Relaxed crystal structures

Cs2MgI4 (P21/m), relaxed in r2SCAN+rVV10:
{"group": "P2_1/m", "cell": {"a": 7.784, "b": 8.236, "c": 10.936, "beta": 110.35}, "sites": [["Cs", "2e", 0.8159, 0.25, 0.5946], ["Cs", "2e", 0.6914, 0.25, 0.0319], ["Mg", "2e", 0.3131, 0.25, 0.2227], ["I", "2e", 0.0799, 0.25, 0.3566], ["I", "2e", 0.1445, 0.25, 0.9562], ["I", "4f", 0.5403, 0.9906, 0.2871]]}

Mg3I2Cl4 (C2/m), relaxed in r2SCAN+rVV10:
{"group": "C2/m", "cell": {"a": 6.558, "b": 11.374, "c": 6.652, "beta": 99.85}, "sites": [["Mg", "2a", 0, 0, 0], ["Mg", "4g", 0, 0.3245, 0], ["I", "4i", 0.71, 0, 0.2765], ["Cl", "8j", 0.7034, 0.3355, 0.1982]]}

Mg3IBr5 (P31m), relaxed in r2SCAN+rVV10:
{"group": "P31m", "cell": {"a": 6.727, "c": 6.45}, "sites": [["Mg", "3c", 0.3394, 0, 0], ["I", "1a", 0, 0, 0.27], ["Br", "2b", "1/3", "2/3", 0.2311], ["Br", "3c", 0.6674, 0, 0.7705]]}

Mg3I2Cl4 (Cmce), relaxed in r2SCAN+rVV10:
{"group": "Cmce", "cell": {"a": 11.374, "b": 6.557, "c": 13.107}, "sites": [["Mg", "4a", 0, 0, 0], ["Mg", "8d", 0.3245, 0, 0], ["I", "8f", 0, 0.662, 0.1383], ["Cl", "16g", 0.3355, 0.669, 0.0991]]}
